Relaxed structures: Fm-3m HfN(100) on Pnma ZrPtGe(001)

10 cells of HfN(100) on 4 of ZrPtGe(001), with [011] along [100]; the film is strained by +4.6% and −0.3% in the plane and −0.5% along its normal. The learned potential PET-MAD placed the film on the substrate, for up to three pairs of terminations. DFT then relaxed up to 6 Å on each side of the interface, with the rest of the substrate held and the rest of the film rigid, and the same atoms of each slab alone.

The interface (24 Ge, 60 Hf, 60 N, 24 Pt and 24 Zr atoms), relaxed in r2SCAN+rVV10:
192
Lattice="0 6.6766 0 -15.9098 0 0 0 0 38.4" pbc="T T F"
Ge -14.917 1.614 7.173
Ge -10.94 1.614 7.173
Ge -6.962 1.614 7.173
Ge -2.985 1.614 7.173
Zr -12.933 3.359 7.826
Zr -8.955 3.359 7.826
Zr -4.978 3.359 7.826
Zr -1 3.359 7.826
Zr -12.93 0.261 8.614
Zr -8.952 0.261 8.614
Zr -4.975 0.261 8.614
Zr -0.997 0.261 8.614
Ge -14.919 5.024 8.908
Ge -10.941 5.024 8.908
Ge -6.964 5.024 8.908
Ge -2.986 5.024 8.908
Pt -14.915 2.379 9.689
Pt -10.938 2.379 9.689
Pt -6.96 2.379 9.689
Pt -2.983 2.379 9.689
Pt -12.927 4.326 10.546
Pt -8.949 4.326 10.546
Pt -4.972 4.326 10.546
Pt -0.994 4.326 10.546
Ge -12.927 1.68 11.015
Ge -8.949 1.68 11.015
Ge -4.972 1.68 11.015
Ge -0.994 1.68 11.015
Zr -14.917 6.441 11.42
Zr -10.939 6.441 11.42
Zr -6.962 6.441 11.42
Zr -2.984 6.441 11.42
Zr -14.915 3.157 12.505
Zr -10.938 3.157 12.505
Zr -6.96 3.157 12.505
Zr -2.983 3.157 12.505
Ge -12.969 5.082 12.971
Ge -8.942 5.097 12.981
Ge -4.981 5.097 12.981
Ge -0.954 5.082 12.971
Pt -12.94 0.946 13.44
Pt -0.984 0.946 13.44
Pt -8.94 0.986 13.367
Pt -4.984 0.986 13.367
Pt -10.981 5.641 14.415
Pt -2.942 5.639 14.416
Pt -6.962 5.655 14.484
Pt -14.917 5.656 14.633
Ge -10.898 1.502 14.784
Ge -6.962 1.481 14.791
Ge -3.026 1.502 14.784
Ge -14.917 1.597 14.843
Zr -12.906 3.494 15.238
Zr -1.018 3.494 15.237
Zr -8.969 3.479 15.258
Zr -4.955 3.479 15.258
Zr -12.905 0.334 16.527
Zr -1.018 0.334 16.526
Ge -6.963 4.99 16.843
Ge -10.772 5.117 16.832
Ge -3.156 5.122 16.834
Pt -10.931 2.191 17.146
Pt -2.994 2.187 17.148
Pt -6.964 2.354 17.082
Ge -14.917 4.907 17.081
Zr -8.783 0.427 17.344
Zr -5.147 0.428 17.346
Pt -14.918 2.18 17.322
Pt -12.745 4.126 17.88
Pt -1.182 4.128 17.877
Pt -8.949 4.03 18.03
Pt -4.977 4.028 18.029
N -8.631 0.478 19.789
N -5.301 0.477 19.789
Hf -6.966 2.12 19.798
Hf -13.39 2.153 19.815
Hf -10.243 2.159 19.822
Hf -3.69 2.16 19.823
Hf -0.544 2.153 19.814
Hf -6.965 5.433 19.792
Hf -10.306 5.508 19.908
Hf -3.626 5.508 19.909
N -14.922 0.432 20.143
N -11.841 0.462 20.056
N -2.092 0.461 20.057
N -11.798 3.84 20.083
N -8.521 3.772 20.107
N -5.412 3.773 20.106
N -2.134 3.84 20.083
Hf -13.409 5.537 20.059
Hf -0.524 5.537 20.06
N -14.921 3.865 20.22
Hf -8.573 0.472 22.149
Hf -5.36 0.471 22.149
N -10.15 2.132 22.108
N -6.966 2.104 22.092
N -3.783 2.132 22.108
N -13.33 2.156 22.138
N -0.603 2.156 22.138
N -10.163 5.494 22.107
N -6.966 5.504 22.066
N -3.77 5.494 22.108
Hf -8.551 3.797 22.21
Hf -5.382 3.797 22.21
N -13.332 5.48 22.222
N -0.601 5.48 22.222
Hf -14.921 0.534 22.304
Hf -11.758 0.531 22.255
Hf -2.175 0.531 22.256
Hf -14.921 3.753 22.287
Hf -11.738 3.783 22.253
Hf -2.195 3.783 22.254
N -8.544 0.474 24.426
N -5.389 0.474 24.426
Hf -10.146 2.137 24.432
Hf -6.966 2.133 24.417
Hf -3.787 2.137 24.432
Hf -10.124 5.482 24.421
Hf -6.966 5.473 24.415
Hf -3.809 5.482 24.421
N -14.921 0.455 24.517
N -11.722 0.455 24.485
N -2.211 0.455 24.485
Hf -13.321 2.13 24.461
Hf -0.612 2.13 24.461
N -14.921 3.832 24.507
N -11.739 3.821 24.482
N -8.556 3.803 24.457
N -5.377 3.803 24.457
N -2.194 3.821 24.482
Hf -13.311 5.491 24.462
Hf -0.622 5.491 24.462
Hf -14.921 0.47 26.682
Hf -11.739 0.47 26.682
Hf -8.557 0.47 26.682
Hf -5.375 0.47 26.682
Hf -2.193 0.47 26.682
N -13.33 2.139 26.682
N -10.148 2.139 26.682
N -6.966 2.139 26.682
N -3.784 2.139 26.682
N -0.603 2.139 26.682
Hf -14.921 3.808 26.682
Hf -11.739 3.808 26.682
Hf -8.557 3.808 26.682
Hf -5.375 3.808 26.682
Hf -2.193 3.808 26.682
N -13.33 5.478 26.682
N -10.148 5.478 26.682
N -6.966 5.478 26.682
N -3.784 5.478 26.682
N -0.603 5.478 26.682
N -14.918 0.469 28.947
N -11.736 0.469 28.947
N -8.554 0.469 28.947
N -5.372 0.469 28.947
N -2.19 0.469 28.947
Hf -13.328 2.138 28.919
Hf -10.146 2.138 28.919
Hf -6.964 2.138 28.919
Hf -3.782 2.138 28.919
Hf -0.6 2.138 28.919
N -14.918 3.808 28.947
N -11.736 3.808 28.947
N -8.554 3.808 28.947
N -5.372 3.808 28.947
N -2.19 3.808 28.947
Hf -13.328 5.476 28.919
Hf -10.146 5.476 28.919
Hf -6.964 5.476 28.919
Hf -3.782 5.476 28.919
Hf -0.6 5.476 28.919
Hf -14.916 0.469 31.063
Hf -11.734 0.469 31.063
Hf -8.552 0.469 31.063
Hf -5.37 0.469 31.063
Hf -2.188 0.469 31.063
Hf -14.916 3.808 31.063
Hf -11.734 3.808 31.063
Hf -8.552 3.808 31.063
Hf -5.37 3.808 31.063
Hf -2.188 3.808 31.063
N -13.324 2.138 31.24
N -10.142 2.138 31.24
N -6.96 2.138 31.24
N -3.778 2.138 31.24
N -0.596 2.138 31.24
N -13.324 5.476 31.24
N -10.142 5.476 31.24
N -6.96 5.476 31.24
N -3.778 5.476 31.24
N -0.596 5.476 31.24

The strained slab of Fm-3m HfN(100) alone (60 Hf and 60 N atoms), relaxed in r2SCAN+rVV10:
120
Lattice="0 6.6766 0 -15.9098 0 0 0 0 25.6" pbc="T T F"
N -14.926 0.483 7.15
N -11.744 0.483 7.15
N -8.562 0.483 7.15
N -5.38 0.483 7.15
N -2.198 0.483 7.15
N -14.926 3.821 7.15
N -11.744 3.821 7.15
N -8.562 3.821 7.15
N -5.38 3.821 7.15
N -2.198 3.821 7.15
Hf -13.335 2.152 7.321
Hf -10.153 2.152 7.322
Hf -6.971 2.152 7.322
Hf -3.789 2.152 7.322
Hf -0.607 2.152 7.321
Hf -13.335 5.49 7.322
Hf -10.153 5.49 7.321
Hf -6.971 5.49 7.321
Hf -3.789 5.49 7.321
Hf -0.607 5.49 7.322
N -13.335 2.152 9.411
N -10.153 2.152 9.411
N -6.971 2.152 9.411
N -3.789 2.152 9.411
N -0.607 2.152 9.411
N -13.335 5.49 9.411
N -10.153 5.49 9.411
N -6.971 5.49 9.411
N -3.789 5.49 9.411
N -0.607 5.49 9.411
Hf -14.926 0.483 9.475
Hf -11.744 0.483 9.475
Hf -8.562 0.483 9.475
Hf -5.38 0.483 9.475
Hf -2.198 0.483 9.475
Hf -14.926 3.821 9.475
Hf -11.744 3.821 9.475
Hf -8.562 3.822 9.475
Hf -5.38 3.822 9.475
Hf -2.198 3.821 9.475
Hf -13.335 2.153 11.641
Hf -10.153 2.153 11.641
Hf -6.971 2.153 11.641
Hf -3.789 2.153 11.641
Hf -0.607 2.153 11.641
Hf -13.335 5.491 11.641
Hf -10.153 5.491 11.641
Hf -6.971 5.491 11.641
Hf -3.789 5.491 11.641
Hf -0.607 5.491 11.642
N -14.926 0.483 11.725
N -11.744 0.484 11.725
N -8.562 0.484 11.725
N -5.38 0.484 11.725
N -2.198 0.484 11.725
N -14.926 3.822 11.725
N -11.744 3.822 11.725
N -8.562 3.822 11.725
N -5.38 3.822 11.725
N -2.198 3.822 11.725
Hf -14.926 0.484 13.916
Hf -11.744 0.484 13.916
Hf -8.562 0.484 13.916
Hf -5.38 0.484 13.916
Hf -2.198 0.484 13.916
N -13.335 2.153 13.916
N -10.153 2.153 13.916
N -6.971 2.153 13.916
N -3.789 2.153 13.916
N -0.607 2.153 13.916
Hf -14.926 3.822 13.916
Hf -11.744 3.822 13.916
Hf -8.562 3.822 13.916
Hf -5.38 3.822 13.916
Hf -2.198 3.822 13.916
N -13.335 5.491 13.916
N -10.153 5.491 13.916
N -6.971 5.491 13.916
N -3.789 5.491 13.916
N -0.607 5.491 13.916
N -14.922 0.483 16.18
N -11.74 0.483 16.18
N -8.558 0.483 16.18
N -5.376 0.483 16.18
N -2.194 0.483 16.18
Hf -13.332 2.152 16.152
Hf -10.15 2.152 16.152
Hf -6.968 2.152 16.152
Hf -3.787 2.152 16.152
Hf -0.605 2.152 16.152
N -14.922 3.821 16.18
N -11.74 3.821 16.18
N -8.558 3.821 16.18
N -5.376 3.821 16.18
N -2.194 3.821 16.18
Hf -13.332 5.49 16.152
Hf -10.15 5.49 16.152
Hf -6.968 5.49 16.152
Hf -3.787 5.49 16.152
Hf -0.605 5.49 16.152
Hf -14.921 0.483 18.296
Hf -11.739 0.483 18.296
Hf -8.557 0.483 18.296
Hf -5.375 0.483 18.296
Hf -2.193 0.483 18.296
Hf -14.921 3.821 18.296
Hf -11.739 3.821 18.296
Hf -8.557 3.821 18.296
Hf -5.375 3.821 18.296
Hf -2.193 3.821 18.296
N -13.328 2.151 18.474
N -10.146 2.151 18.474
N -6.965 2.151 18.474
N -3.783 2.151 18.474
N -0.601 2.151 18.474
N -13.328 5.489 18.474
N -10.146 5.489 18.474
N -6.965 5.489 18.474
N -3.783 5.489 18.474
N -0.601 5.489 18.474

The interface (24 Ge, 60 Hf, 60 N, 24 Pt and 24 Zr atoms), relaxed in r2SCAN+rVV10:
192
Lattice="0 6.6766 0 -15.9098 0 0 0 0 38.4" pbc="T T F"
Ge -14.921 1.685 7.318
Ge -10.943 1.685 7.318
Ge -6.966 1.685 7.318
Ge -2.988 1.685 7.318
Pt -14.916 5.768 7.315
Pt -10.938 5.768 7.315
Pt -6.961 5.768 7.315
Pt -2.983 5.768 7.315
Zr -12.932 3.506 7.978
Zr -8.954 3.506 7.978
Zr -4.977 3.506 7.978
Zr -0.999 3.506 7.978
Zr -12.931 0.283 8.871
Zr -8.954 0.283 8.871
Zr -4.976 0.283 8.871
Zr -0.999 0.283 8.871
Ge -14.917 4.923 9.573
Ge -10.94 4.923 9.573
Ge -6.963 4.923 9.573
Ge -2.985 4.923 9.573
Pt -14.915 2.354 9.902
Pt -10.938 2.354 9.902
Pt -6.961 2.354 9.902
Pt -2.983 2.354 9.902
Pt -12.926 4.282 10.908
Pt -8.949 4.282 10.908
Pt -4.971 4.282 10.908
Pt -0.994 4.282 10.908
Ge -12.927 1.703 11.328
Ge -8.95 1.703 11.328
Ge -4.972 1.703 11.328
Ge -0.995 1.703 11.328
Zr -14.916 6.505 11.81
Zr -10.939 6.505 11.81
Zr -6.962 6.505 11.81
Zr -2.984 6.505 11.81
Zr -14.906 3.16 12.818
Zr -2.997 3.159 12.818
Zr -10.927 3.149 12.882
Zr -6.977 3.147 12.885
Ge -12.909 5.042 13.323
Ge -4.997 5.04 13.325
Ge -0.998 5.03 13.298
Ge -8.951 5.104 13.292
Pt -0.998 0.939 13.756
Pt -12.883 0.962 13.776
Pt -5.025 0.961 13.777
Pt -8.953 1.055 13.816
Pt -14.917 5.682 14.703
Pt -2.991 5.681 14.701
Pt -10.934 5.769 14.768
Pt -6.972 5.77 14.771
Ge -14.904 1.558 15.04
Ge -3.003 1.554 15.038
Ge -10.961 1.655 15.278
Ge -6.948 1.653 15.286
Zr -0.996 3.462 15.597
Zr -8.96 3.654 15.6
Zr -12.88 3.559 15.687
Zr -5.033 3.557 15.69
Zr -8.958 0.237 16.655
Zr -13.095 0.181 16.793
Zr -4.81 0.17 16.812
Zr -1.005 0.115 16.904
Ge -14.95 4.829 17.043
Ge -2.955 4.822 17.037
Ge -10.969 5.021 17.174
Ge -6.954 5.015 17.172
Pt -2.979 2.31 17.347
Pt -14.932 2.309 17.352
Pt -10.545 2.442 17.663
Pt -7.407 2.439 17.667
Hf -8.983 4.774 19.305
Hf -12.226 1.508 19.729
Hf -5.749 1.502 19.735
Hf -15.353 4.74 19.724
Hf -2.622 4.738 19.724
Hf -12.133 4.834 19.737
Hf -5.836 4.83 19.743
N -1.029 6.455 19.723
Hf -8.987 1.322 19.761
Hf -15.367 1.409 19.762
Hf -2.61 1.404 19.764
N -10.571 3.11 19.841
N -7.401 3.111 19.844
N -13.71 6.455 19.814
N -4.263 6.455 19.801
N -13.673 3.177 19.931
N -4.299 3.176 19.932
N -1.029 3.177 19.943
N -7.435 6.402 19.949
N -10.538 6.403 19.95
N -12.156 1.453 21.948
N -5.818 1.451 21.949
N -8.987 1.449 21.982
N -15.352 1.452 21.985
N -2.622 1.451 21.986
Hf -10.562 3.125 22.037
Hf -7.412 3.124 22.039
N -15.342 4.791 21.963
N -12.153 4.787 21.971
N -8.987 4.757 22.005
N -5.82 4.787 21.974
N -2.632 4.791 21.961
Hf -13.768 3.117 22.069
Hf -4.207 3.118 22.071
Hf -1.034 3.111 22.073
Hf -10.553 6.43 22.064
Hf -7.424 6.428 22.065
Hf -1.031 6.442 22.05
Hf -13.727 6.468 22.058
Hf -4.244 6.466 22.059
Hf -15.343 1.443 24.267
Hf -12.169 1.442 24.269
Hf -8.988 1.443 24.279
Hf -5.806 1.442 24.268
Hf -2.632 1.443 24.267
N -13.749 3.128 24.314
N -10.57 3.125 24.278
N -7.406 3.125 24.279
N -4.226 3.127 24.316
N -1.032 3.118 24.32
Hf -15.349 4.798 24.262
Hf -12.169 4.802 24.272
Hf -8.988 4.787 24.301
Hf -5.805 4.802 24.272
Hf -2.626 4.797 24.262
N -10.576 6.45 24.315
N -7.399 6.45 24.315
N -13.767 6.454 24.305
N -4.209 6.455 24.304
N -1.033 6.464 24.295
N -15.352 1.451 26.516
N -12.17 1.451 26.516
N -8.988 1.451 26.516
N -5.806 1.451 26.516
N -2.624 1.451 26.516
Hf -13.761 3.12 26.516
Hf -10.579 3.12 26.516
Hf -7.397 3.12 26.516
Hf -4.215 3.12 26.516
Hf -1.033 3.12 26.516
N -15.352 4.789 26.516
N -12.17 4.789 26.516
N -8.988 4.789 26.516
N -5.806 4.789 26.516
N -2.624 4.789 26.516
Hf -13.761 6.458 26.516
Hf -10.579 6.458 26.516
Hf -7.397 6.458 26.516
Hf -4.215 6.458 26.516
Hf -1.033 6.458 26.516
Hf -15.349 1.45 28.753
Hf -12.167 1.45 28.753
Hf -8.985 1.45 28.753
Hf -5.803 1.45 28.753
Hf -2.621 1.45 28.753
N -13.757 3.119 28.781
N -10.575 3.119 28.781
N -7.393 3.119 28.781
N -4.211 3.119 28.781
N -1.029 3.119 28.781
Hf -15.349 4.788 28.753
Hf -12.167 4.788 28.753
Hf -8.985 4.788 28.753
Hf -5.803 4.788 28.753
Hf -2.621 4.788 28.753
N -13.757 6.457 28.781
N -10.575 6.457 28.781
N -7.393 6.457 28.781
N -4.211 6.457 28.781
N -1.029 6.457 28.781
Hf -13.756 3.119 30.897
Hf -10.574 3.119 30.897
Hf -7.392 3.119 30.897
Hf -4.21 3.119 30.897
Hf -1.028 3.119 30.897
Hf -13.756 6.457 30.897
Hf -10.574 6.457 30.897
Hf -7.392 6.457 30.897
Hf -4.21 6.457 30.897
Hf -1.028 6.457 30.897
N -15.345 1.449 31.074
N -12.163 1.449 31.074
N -8.981 1.449 31.074
N -5.799 1.449 31.074
N -2.617 1.449 31.074
N -15.345 4.787 31.074
N -12.163 4.787 31.074
N -8.981 4.787 31.074
N -5.799 4.787 31.074
N -2.617 4.787 31.074

The interface (24 Ge, 60 Hf, 60 N, 24 Pt and 24 Zr atoms), relaxed in r2SCAN+rVV10:
192
Lattice="0 6.6766 0 -15.9098 0 0 0 0 38.4" pbc="T T F"
Pt -12.926 0.665 7.175
Pt -8.949 0.665 7.175
Pt -4.971 0.665 7.175
Pt -0.994 0.665 7.175
Ge -14.915 1.848 7.781
Ge -10.938 1.848 7.781
Ge -6.961 1.848 7.781
Ge -2.983 1.848 7.781
Pt -14.915 5.584 7.978
Pt -10.937 5.584 7.978
Pt -6.96 5.584 7.978
Pt -2.982 5.584 7.978
Zr -12.926 3.595 8.562
Zr -8.948 3.595 8.562
Zr -4.971 3.595 8.562
Zr -0.993 3.595 8.562
Zr -12.928 0.109 9.714
Zr -8.951 0.109 9.714
Zr -4.974 0.109 9.714
Zr -0.996 0.109 9.714
Ge -14.915 4.817 10.285
Ge -10.938 4.817 10.285
Ge -6.96 4.817 10.285
Ge -2.983 4.817 10.285
Pt -14.912 2.219 10.42
Pt -10.934 2.219 10.42
Pt -6.957 2.219 10.42
Pt -2.979 2.219 10.42
Pt -12.925 4.268 11.617
Pt -8.947 4.268 11.617
Pt -4.97 4.268 11.617
Pt -0.992 4.268 11.617
Ge -12.925 1.726 12.004
Ge -8.948 1.726 12.004
Ge -4.97 1.726 12.004
Ge -0.993 1.726 12.004
Zr -14.916 6.497 12.5
Zr -10.938 6.497 12.487
Zr -6.959 6.497 12.487
Zr -2.981 6.497 12.499
Zr -14.922 3.057 13.614
Zr -10.944 3.063 13.577
Zr -6.952 3.063 13.577
Zr -2.974 3.057 13.615
Ge -12.934 4.994 13.997
Ge -8.948 4.981 13.978
Ge -4.962 4.994 13.996
Ge -0.993 5.01 14.024
Pt -8.948 0.983 14.444
Pt -12.917 0.988 14.46
Pt -4.98 0.988 14.46
Pt -0.994 0.991 14.478
Pt -14.895 5.746 15.32
Pt -10.924 5.706 15.254
Pt -6.972 5.705 15.255
Pt -3.002 5.746 15.319
Ge -14.869 1.567 16.119
Ge -10.918 1.556 16.052
Ge -6.979 1.557 16.052
Ge -3.027 1.568 16.121
Zr -12.957 3.492 16.335
Zr -8.949 3.453 16.301
Zr -4.939 3.492 16.334
Zr -0.993 3.499 16.355
Zr -0.993 0.133 17.266
Zr -12.732 0.108 17.435
Zr -8.948 0.081 17.409
Zr -5.164 0.107 17.435
Ge -10.913 4.752 17.507
Ge -6.983 4.75 17.507
Ge -14.915 4.864 17.628
Ge -2.981 4.864 17.627
Hf -10.556 2.135 19.67
Hf -7.337 2.136 19.666
N -8.946 0.37 19.8
N -12.212 0.355 19.859
N -5.68 0.355 19.858
Hf -13.752 2.059 19.905
Hf -4.14 2.059 19.904
Hf -0.991 5.236 19.931
N -15.358 0.422 20.034
N -2.534 0.421 20.034
Hf -0.991 2.024 19.997
Hf -13.74 5.292 20.015
Hf -4.152 5.293 20.015
Hf -10.566 5.394 19.98
Hf -7.326 5.395 19.98
N -15.332 3.605 20.102
N -2.56 3.606 20.102
N -12.174 3.676 20.078
N -8.946 3.709 20.061
N -5.718 3.677 20.078
N -10.539 2.012 22.02
N -7.353 2.013 22.02
Hf -12.131 0.372 22.147
Hf -8.946 0.398 22.114
Hf -5.761 0.373 22.147
N -13.718 2.001 22.11
N -4.174 2.002 22.11
N -0.991 5.345 22.131
Hf -15.323 0.333 22.223
Hf -2.569 0.333 22.223
N -0.991 2.007 22.175
Hf -12.102 3.663 22.23
Hf -8.946 3.658 22.189
Hf -5.79 3.663 22.23
N -13.713 5.36 22.176
N -10.531 5.362 22.163
N -7.361 5.362 22.163
N -4.179 5.36 22.176
Hf -15.307 3.679 22.267
Hf -2.585 3.679 22.267
N -12.115 0.341 24.426
N -8.946 0.342 24.408
N -5.777 0.341 24.426
Hf -13.695 2.007 24.419
Hf -10.524 2.018 24.409
Hf -7.368 2.018 24.409
Hf -4.196 2.007 24.418
Hf -0.991 2.001 24.435
Hf -13.715 5.352 24.416
Hf -10.532 5.357 24.401
Hf -7.36 5.357 24.401
Hf -4.177 5.352 24.415
Hf -0.991 5.353 24.423
N -15.299 0.347 24.465
N -2.593 0.347 24.465
N -15.307 3.672 24.488
N -12.122 3.687 24.471
N -8.946 3.693 24.456
N -5.77 3.687 24.471
N -2.585 3.672 24.488
Hf -15.309 0.343 26.663
Hf -12.127 0.343 26.663
Hf -8.946 0.343 26.663
Hf -5.764 0.343 26.663
Hf -2.582 0.343 26.663
N -13.719 2.013 26.663
N -10.537 2.013 26.663
N -7.355 2.013 26.663
N -4.173 2.013 26.663
N -0.991 2.013 26.663
Hf -15.309 3.682 26.663
Hf -12.127 3.682 26.663
Hf -8.946 3.682 26.663
Hf -5.764 3.682 26.663
Hf -2.582 3.682 26.663
N -13.719 5.351 26.663
N -10.537 5.351 26.663
N -7.355 5.351 26.663
N -4.173 5.351 26.663
N -0.991 5.351 26.663
N -15.306 0.343 28.928
N -12.124 0.343 28.928
N -8.942 0.343 28.928
N -5.76 0.343 28.928
N -2.578 0.343 28.928
Hf -13.716 2.011 28.899
Hf -10.534 2.011 28.899
Hf -7.352 2.011 28.899
Hf -4.17 2.011 28.899
Hf -0.988 2.011 28.899
N -15.306 3.681 28.928
N -12.124 3.681 28.928
N -8.942 3.681 28.928
N -5.76 3.681 28.928
N -2.578 3.681 28.928
Hf -13.716 5.35 28.899
Hf -10.534 5.35 28.899
Hf -7.352 5.35 28.899
Hf -4.17 5.35 28.899
Hf -0.988 5.35 28.899
Hf -15.305 0.343 31.044
Hf -12.123 0.343 31.044
Hf -8.941 0.343 31.044
Hf -5.759 0.343 31.044
Hf -2.577 0.343 31.044
Hf -15.305 3.681 31.044
Hf -12.123 3.681 31.044
Hf -8.941 3.681 31.044
Hf -5.759 3.681 31.044
Hf -2.577 3.681 31.044
N -13.712 2.011 31.221
N -10.53 2.011 31.221
N -7.348 2.011 31.221
N -4.166 2.011 31.221
N -0.984 2.011 31.221
N -13.712 5.349 31.221
N -10.53 5.349 31.221
N -7.348 5.349 31.221
N -4.166 5.349 31.221
N -0.984 5.349 31.221
